Relaxed crystal structures

Ba3SrCo4O12 (Pmm2), relaxed in r2SCAN+U:
{"group": "Pmm2", "cell": {"a": 4.749, "b": 5.612, "c": 9.702}, "sites": [["Ba", "1a", 0, 0, 0], ["Ba", "1b", 0, 0.5, 0.4977], ["Ba", "1c", 0.5, 0, 0.6663], ["Sr", "1d", 0.5, 0.5, 0.1647], ["Co", "2e", 0.2497, 0, 0.329], ["Co", "2f", 0.2499, 0.5, 0.8365], ["O", "1a", 0, 0, 0.4804], ["O", "1b", 0, 0.5, 0.9872], ["O", "1c", 0.5, 0, 0.1788], ["O", "1d", 0.5, 0.5, 0.6858], ["O", "2g", 0, 0.2236, 0.2552], ["O", "2g", 0, 0.2785, 0.7605], ["O", "2h", 0.5, 0.2249, 0.4012], ["O", "2h", 0.5, 0.2801, 0.9133]]}

BaSr3Co4O12 (P-1), relaxed in r2SCAN+U:
{"group": "P-1", "cell": {"a": 6.721, "b": 6.721, "c": 6.728, "alpha": 110.19, "beta": 109.31, "gamma": 108.81}, "sites": [["Ba", "1a", 0, 0, 0], ["Sr", "1e", 0.5, 0.5, 0], ["Sr", "1f", 0.5, 0, 0.5], ["Sr", "1g", 0, 0.5, 0.5], ["Co", "1b", 0, 0, 0.5], ["Co", "1c", 0, 0.5, 0], ["Co", "1d", 0.5, 0, 0], ["Co", "1h", 0.5, 0.5, 0.5], ["O", "2i", 0.0002, 0.7287, 0.2328], ["O", "2i", 0.2368, 0.9987, 0.7298], ["O", "2i", 0.2493, 0.2551, 0.508], ["O", "2i", 0.257, 0.5096, 0.2504], ["O", "2i", 0.2757, 0.7689, 0.9976], ["O", "2i", 0.4967, 0.7368, 0.7321]]}

Ra3BaCo4O12 (Pmm2), relaxed in r2SCAN+U:
{"group": "Pmm2", "cell": {"a": 4.78, "b": 5.783, "c": 10.01}, "sites": [["Ra", "1a", 0, 0, 0], ["Ra", "1b", 0, 0.5, 0.4983], ["Ra", "1c", 0.5, 0, 0.6667], ["Ba", "1d", 0.5, 0.5, 0.1654], ["Co", "2e", 0.2499, 0, 0.3308], ["Co", "2f", 0.2499, 0.5, 0.835], ["O", "1a", 0, 0, 0.4773], ["O", "1b", 0, 0.5, 0.9813], ["O", "1c", 0.5, 0, 0.1847], ["O", "1d", 0.5, 0.5, 0.6889], ["O", "2g", 0, 0.2165, 0.2588], ["O", "2g", 0, 0.2847, 0.7619], ["O", "2h", 0.5, 0.2169, 0.4021], ["O", "2h", 0.5, 0.2853, 0.9083]]}

RbRa3Co4O12 (Pmm2), relaxed in r2SCAN+U:
{"group": "Pmm2", "cell": {"a": 4.776, "b": 5.816, "c": 10.14}, "sites": [["Ra", "1a", 0, 0, 0], ["Ra", "1b", 0, 0.5, 0.4891], ["Ra", "1c", 0.5, 0, 0.6624], ["Rb", "1d", 0.5, 0.5, 0.1588], ["Co", "2e", 0.2512, 0, 0.3301], ["Co", "2f", 0.2506, 0.5, 0.8248], ["O", "1a", 0, 0, 0.4735], ["O", "1b", 0, 0.5, 0.9648], ["O", "1c", 0.5, 0, 0.1889], ["O", "1d", 0.5, 0.5, 0.6801], ["O", "2g", 0, 0.2106, 0.2608], ["O", "2g", 0, 0.2849, 0.7532], ["O", "2h", 0.5, 0.2135, 0.4016], ["O", "2h", 0.5, 0.2851, 0.894]]}

Ra3BaCo4O12 (P-6m2), relaxed in r2SCAN+U:
{"group": "P-6m2", "cell": {"a": 5.782, "c": 9.56}, "sites": [["Ba", "1c", "1/3", "2/3", 0], ["Ra", "1d", "1/3", "2/3", 0.5], ["Ra", "2i", "2/3", "1/3", 0.2481], ["Co", "2g", 0, 0, 0.1248], ["Co", "2g", 0, 0, 0.3747], ["O", "3j", 0.8549, 0.1451, 0], ["O", "3k", 0.8556, 0.1444, 0.5], ["O", "6n", 0.1449, 0.8551, 0.2492]]}

Ra3BaCo4O12 (Pmm2), relaxed in r2SCAN:
{"group": "Pmm2", "cell": {"a": 4.721, "b": 5.769, "c": 9.993}, "sites": [["Ra", "1a", 0, 0, 0], ["Ra", "1b", 0, 0.5, 0.4979], ["Ra", "1c", 0.5, 0, 0.6658], ["Ba", "1d", 0.5, 0.5, 0.1653], ["Co", "2e", 0.2454, 0, 0.3301], ["Co", "2f", 0.2453, 0.5, 0.8345], ["O", "1a", 0, 0, 0.4765], ["O", "1b", 0, 0.5, 0.9809], ["O", "1c", 0.5, 0, 0.1865], ["O", "1d", 0.5, 0.5, 0.6906], ["O", "2g", 0, 0.2203, 0.2576], ["O", "2g", 0, 0.2813, 0.7607], ["O", "2h", 0.5, 0.217, 0.4012], ["O", "2h", 0.5, 0.2855, 0.9073]]}

Ra3BaCo4O12 (Imm2), relaxed in r2SCAN+U:
{"group": "Imm2", "cell": {"a": 9.561, "b": 5.784, "c": 10.008}, "sites": [["Ba", "2a", 0, 0, 0], ["Ra", "2b", 0, 0.5, 0.4999], ["Ra", "4c", 0.2499, 0, 0.6668], ["Co", "4c", 0.1251, 0, 0.3318], ["Co", "4c", 0.375, 0, 0.3345], ["O", "2a", 0, 0, 0.4776], ["O", "2b", 0, 0.5, 0.9809], ["O", "4d", 0, 0.2145, 0.258], ["O", "4d", 0, 0.2829, 0.7636], ["O", "4c", 0.2509, 0, 0.1867], ["O", "8e", 0.2498, 0.2158, 0.4057]]}

Ra3BaCo4O12 (Cm), relaxed in r2SCAN+U:
{"group": "Cm", "cell": {"a": 9.913, "b": 5.727, "c": 9.371, "beta": 90.38}, "sites": [["Ra", "2a", 0, 0, 0], ["Ra", "2a", 0.3307, 0, 0.7524], ["Ra", "2a", 0.6628, 0, 0.4947], ["Ba", "2a", 0.332, 0, 0.2474], ["Co", "2a", 0.6611, 0, 0.1304], ["Co", "2a", 0.6649, 0, 0.8609], ["Co", "2a", 0.9952, 0, 0.6427], ["Co", "2a", 0.9974, 0, 0.3595], ["O", "2a", 0.1396, 0, 0.4766], ["O", "2a", 0.5232, 0, 0.9938], ["O", "2a", 0.823, 0, 0.7536], ["O", "2a", 0.8473, 0, 0.2531], ["O", "4b", 0.0819, 0.251, 0.7468], ["O", "4b", 0.0875, 0.2577, 0.2412], ["O", "4b", 0.2366, 0.2882, 0.0012], ["O", "4b", 0.4233, 0.2828, 0.4899]]}
